Relaxed surfaces of CsP3Ni4 (P4/mmm)

Miller indices refer to the conventional cell with roughly a = 3.7 Å, c = 9.8 Å. A slab's termination, or an adsorbate's site, needn't be the most stable one. Unless it was free, the lattice is the bulk crystal's, which may come from another functional.

A (001) slab (4 Cs, 16 Ni and 12 P atoms), relaxed in r2SCAN:
32
Lattice="5.1893 0 0 0 5.1893 0 0 0 36.6089" pbc="T T F"
Cs 0 0 8.468
P 2.595 0 10.657
P 0 2.595 10.657
Ni 1.297 1.297 11.922
Ni 3.892 1.297 11.922
Ni 1.297 3.892 11.922
Ni 3.892 3.892 11.922
P 2.595 2.595 13.248
P 0 0 13.254
Ni 1.298 1.298 14.58
Ni 3.892 1.298 14.58
Ni 1.298 3.892 14.58
Ni 3.892 3.892 14.58
P 2.595 0 15.839
P 0 2.595 15.839
Cs 0 0 18.301
Cs 2.595 2.595 18.307
P 2.595 0 20.77
P 0 2.595 20.77
Ni 1.297 1.297 22.029
Ni 3.892 1.297 22.029
Ni 1.297 3.892 22.029
Ni 3.892 3.892 22.029
P 0 0 23.36
P 2.595 2.595 23.355
Ni 1.298 1.298 24.687
Ni 3.892 1.298 24.687
Ni 1.298 3.892 24.687
Ni 3.892 3.892 24.687
P 2.595 0 25.952
P 0 2.595 25.952
Cs 2.595 2.595 28.141

A (310) slab (9 Cs, 36 Ni and 27 P atoms), relaxed in r2SCAN:
72
Lattice="10.1144 0 0 0 11.6037 0 0 0 26.8234" pbc="T T F"
Cs 0.001 8.74 8.19
P 2.905 2.549 8.596
P 7.211 2.549 8.597
Ni 5.058 2.856 8.665
P 5.057 8.121 8.998
Cs 0 4.695 9.362
Ni 3.779 0.799 9.498
Ni 6.337 0.799 9.499
Ni 5.058 10.266 9.526
Ni 3.847 6.432 9.585
Ni 6.268 6.432 9.586
P 2.771 10.543 9.685
P 7.345 10.542 9.686
P 5.057 4.655 9.983
Cs 0.001 1.165 10.622
Ni 3.661 2.958 10.646
Ni 6.454 2.958 10.646
Ni 3.538 8.684 10.571
Ni 6.576 8.684 10.571
P 2.356 6.913 11.054
P 7.759 6.913 11.055
P 5.057 1.215 11.252
Ni 3.672 5.188 11.712
Ni 6.443 5.188 11.712
Ni 3.723 11.032 11.674
Ni 6.392 11.032 11.674
P 5.057 9.216 12.184
Cs 0 9.361 12.175
P 2.395 3.465 12.328
P 7.72 3.465 12.328
Ni 3.668 7.487 12.81
Ni 6.446 7.487 12.81
Ni 3.698 1.77 12.93
Ni 6.417 1.77 12.93
P 2.434 0 13.412
P 7.681 0 13.412
Cs 0 5.802 13.412
P 5.057 5.802 13.412
Ni 3.697 9.834 13.893
Ni 6.416 9.834 13.893
Ni 3.668 4.116 14.013
Ni 6.446 4.116 14.013
P 2.394 8.139 14.496
P 7.72 8.139 14.496
Cs 0 2.243 14.648
P 5.057 2.388 14.64
Ni 3.723 0.572 15.15
Ni 6.392 0.571 15.15
Ni 3.672 6.416 15.111
Ni 6.443 6.416 15.111
P 5.057 10.389 15.571
P 2.356 4.691 15.769
P 7.759 4.691 15.769
Ni 3.66 8.645 16.177
Ni 6.453 8.645 16.177
Cs -0.001 10.439 16.201
Ni 3.538 2.92 16.252
Ni 6.576 2.92 16.252
P 5.057 6.949 16.841
P 2.77 1.061 17.137
P 7.344 1.061 17.138
Ni 3.847 5.172 17.238
Ni 6.267 5.172 17.238
Ni 5.057 1.337 17.298
Ni 3.777 10.805 17.325
Ni 6.336 10.804 17.326
Cs 0 6.909 17.461
P 5.057 3.482 17.826
Ni 5.056 8.747 18.158
P 2.903 9.055 18.227
P 7.209 9.054 18.228
Cs -0.001 2.864 18.633

A (101) slab (6 Cs, 24 Ni and 18 P atoms), relaxed in r2SCAN:
48
Lattice="7.3388 0 0 0 10.7595 0 0 0 26.7283" pbc="T T F"
P 0 4.867 8.49
P 1.885 2.129 8.926
P 5.454 2.129 8.926
Ni 0 2.872 9.507
Cs 0 9.769 9.484
Cs 3.669 9.772 9.506
Ni 1.817 4.418 9.638
Ni 5.522 4.418 9.638
Ni 3.669 2.891 9.717
Ni 0 5.623 10.607
P 1.886 6.567 10.657
P 5.453 6.567 10.657
Ni 3.669 5.468 10.756
Ni 1.814 2.312 11.233
Ni 5.524 2.312 11.233
P 0 3.601 11.698
P 3.669 3.56 11.78
P 1.835 0.402 12.305
P 5.504 0.402 12.305
Ni 1.817 4.85 12.278
Ni 5.522 4.85 12.278
Ni 0 1.586 12.804
Ni 3.669 1.575 12.832
Cs 0 8.261 13.351
Cs 3.669 8.252 13.377
Ni 0 4.179 13.896
Ni 3.669 4.168 13.924
Ni 1.852 0.904 14.45
Ni 5.487 0.904 14.45
P 1.834 5.352 14.423
P 5.505 5.352 14.423
P 0 2.193 14.948
P 3.669 2.153 15.03
Ni 1.855 3.441 15.496
Ni 5.484 3.441 15.496
Ni 0 0.286 15.973
Ni 3.669 0.131 16.121
P 1.784 9.947 16.071
P 5.555 9.947 16.071
Ni 0 2.863 17.012
Ni 1.853 1.336 17.09
Ni 5.486 1.336 17.09
Ni 3.669 2.881 17.221
Cs 0 6.741 17.222
Cs 3.669 6.744 17.244
P 1.784 3.625 17.802
P 5.555 3.625 17.802
P 3.669 0.887 18.238

A (102) slab (4 Cs, 16 Ni and 12 P atoms), relaxed in r2SCAN:
32
Lattice="3.6694 0 0 0 12.4964 0 0 0 26.8532" pbc="T T F"
Ni 0 6.338 8.575
Cs 0 10.532 8.643
Ni 1.835 3.127 8.667
P 1.835 0.978 8.941
P 1.835 7.383 8.926
P 0 4.198 9.13
Ni 0 1.951 9.746
Ni 1.835 5.312 9.85
Ni 1.835 0.957 11.167
Ni 0 4.151 11.344
P 1.835 11.315 11.775
Cs 0 8.247 11.854
P 0 1.999 12.03
P 1.835 5.141 12.067
Ni 0 12.311 12.558
Ni 1.835 3.059 12.855
Ni 1.835 11.159 13.999
Ni 0 1.907 14.295
P 1.835 9.077 14.786
P 0 12.219 14.823
Cs 0 5.971 14.999
P 1.835 2.903 15.078
Ni 0 10.067 15.509
Ni 1.835 0.765 15.687
Ni 1.835 8.906 17.004
Ni 0 12.267 17.107
P 0 10.02 17.723
P 1.835 0.744 17.912
P 1.835 6.835 17.927
Cs 0 3.686 18.21
Ni 1.835 11.091 18.186
Ni 0 7.88 18.278

A (203) slab (7 Cs, 28 Ni and 21 P atoms), relaxed in r2SCAN with the first 22 atoms held:
56
Lattice="3.6694 0 0 0 23.0302 0 0 0 27.2877" pbc="T T F"
Ni 1.835 3.857 11.676
Ni 0 15.372 11.676
Cs 0 19.522 11.846
Ni 0 0.642 12.015
Ni 1.835 12.157 12.015
P 1.835 16.479 12.278
P 0 13.326 12.651
P 1.835 10.174 13.025
Ni 0 2.98 13.288
Ni 1.835 14.495 13.288
Cs 0 7.13 13.457
Ni 0 11.28 13.627
Ni 1.835 22.795 13.627
P 1.835 4.087 13.89
P 0 0.934 14.263
P 1.835 20.812 14.636
Ni 1.835 2.103 14.899
Ni 0 13.618 14.899
Cs 0 17.768 15.069
Ni 1.835 10.403 15.238
Ni 0 21.918 15.238
P 1.835 14.725 15.501
P 1.835 1.717 8.037
Cs 0 21.499 8.354
Ni 0 17.265 8.745
Ni 0 2.117 8.929
P 1.835 18.342 8.997
Ni 1.835 3.662 9.216
Ni 1.835 14.016 9.192
P 0 15.151 9.47
P 1.835 11.92 9.785
Cs 0 8.993 9.947
Ni 1.835 16.341 10.075
P 1.835 5.75 10.17
Ni 0 4.77 10.346
Ni 1.835 1.432 10.411
Ni 0 12.99 10.43
P 0 2.675 11.038
P 1.835 22.532 11.417
P 0 11.587 15.852
P 1.835 8.393 16.244
Ni 0 1.297 16.479
Ni 1.835 12.756 16.515
Ni 0 9.498 16.751
Ni 1.835 20.956 16.844
Cs 0 5.307 17.042
P 1.835 2.363 17.131
P 0 22.147 17.445
Ni 1.835 0.26 17.697
P 1.835 18.965 17.924
Ni 0 11.817 18.082
Ni 0 20.042 18.181
Ni 1.835 9.026 18.321
Cs 0 15.793 18.532
P 1.835 12.787 18.706
P 0 9.831 18.994

A (212) slab (7 Cs, 28 Ni and 21 P atoms), relaxed in r2SCAN:
56
Lattice="8.2051 0 0 1.641 10.6336 0 0 0 26.567" pbc="T T F"
Cs 2.057 0.488 7.803
Ni 2.832 7.245 8.412
P 9.267 8.45 8.445
P 4.158 3.627 8.546
P 6.697 6.295 8.755
Ni 8.872 6.306 9.053
Ni 2.672 4.919 9.197
Ni 5.109 7.658 9.253
Cs 6.661 1.372 9.655
Ni 5.049 5.173 9.771
Ni 7.48 8.185 9.771
P 0.832 4.199 9.992
P 5.774 9.53 10.081
P 3.415 6.715 10.351
Ni 1.681 8.242 10.594
Ni 7.365 5.458 10.735
Ni 4.105 8.64 11.324
Ni 1.63 5.756 11.418
Cs 3.276 1.988 11.608
P 2.421 10.059 11.599
P 5.715 4.571 11.805
P 8.176 7.308 11.759
Ni 6.571 8.858 12.056
Ni 4.118 6.019 12.283
Ni 9.018 9.11 12.844
Ni 6.583 6.288 13.009
P 7.411 10.6 13.174
Cs 8.205 2.532 13.283
P 4.923 7.849 13.283
P 2.435 5.098 13.393
Ni 3.263 9.411 13.558
Ni 9.033 6.589 13.723
Ni 5.728 9.68 14.284
Ni 3.275 6.841 14.511
P 2.49 0.494 14.762
P 1.67 8.39 14.808
Cs 4.93 3.077 14.959
P 7.425 5.639 14.968
Ni 8.216 9.942 15.149
Ni 5.741 7.059 15.243
Ni 2.481 10.241 15.832
Ni 8.165 7.457 15.973
P 6.431 8.983 16.216
P 4.072 6.169 16.486
P 7.373 0.866 16.575
Ni 2.366 7.513 16.796
Ni 4.797 10.526 16.796
Cs 1.544 3.693 16.912
Ni 4.737 8.041 17.314
Ni 5.533 0.146 17.37
Ni 9.179 9.393 17.514
P 3.149 9.403 17.812
P 4.047 1.438 18.021
P 8.784 7.249 18.122
Ni 7.014 8.454 18.155
Cs 6.149 4.577 18.764

A (213) slab (7 Cs, 28 Ni and 21 P atoms), relaxed in r2SCAN with the first 21 atoms held:
56
Lattice="8.2051 0 0 -1.641 11.2489 0 0 0 26.5533" pbc="T T F"
P 5.744 10.109 11.483
Ni 4.923 5.864 11.724
P 3.282 7.42 11.879
Ni 1.641 8.976 12.034
P 0.821 4.731 12.275
Ni -0.821 6.223 12.461
Cs 6.564 2.155 12.617
Ni 4.103 9.335 12.772
P 2.462 10.827 12.958
Ni 1.641 6.582 13.199
P 0 8.138 13.354
Ni 6.564 9.694 13.51
P 5.744 5.449 13.75
Ni 4.103 6.941 13.937
Cs 3.282 2.873 14.092
Ni 0.821 10.053 14.247
P 0.821 0.296 14.434
Ni 6.564 7.3 14.675
P 4.923 8.856 14.83
Ni 3.282 10.412 14.985
P 2.462 6.168 15.226
Cs -1.315 10.278 7.507
P 4.347 8.095 8.44
Ni 6.104 6.861 8.505
P 1.775 6.014 9.024
P 7.481 3.289 9.229
Cs 5.092 0.495 9.338
Ni 3.961 6.046 9.307
Ni 0.2 7.446 9.346
Ni 5.975 4.674 9.658
Ni 2.567 8.006 9.809
P 0.878 9.405 9.968
Ni 0.138 5.038 10.187
P 4.134 4.094 10.547
P 6.681 6.676 10.489
Ni 4.969 8.227 10.607
Cs 1.656 1.387 11.018
Ni 2.467 5.451 11.089
Ni -0.803 8.672 11.309
Ni 0.791 7.585 15.407
Ni 5.724 10.839 15.612
Cs -0.071 3.655 15.898
Ni 3.226 8.049 16.098
P 5.69 0.936 16.168
P 1.513 9.572 16.211
Ni -0.144 11.191 16.509
P -0.892 6.853 16.747
Ni 5.627 8.235 16.892
Ni 3.865 0.3 17.062
Ni -0.21 8.797 17.372
Ni 4.236 10.21 17.386
P 2.364 1.673 17.456
P 6.414 10.226 17.664
Cs 4.429 4.668 17.962
Ni 2.08 9.367 18.199
P 3.861 8.194 18.256
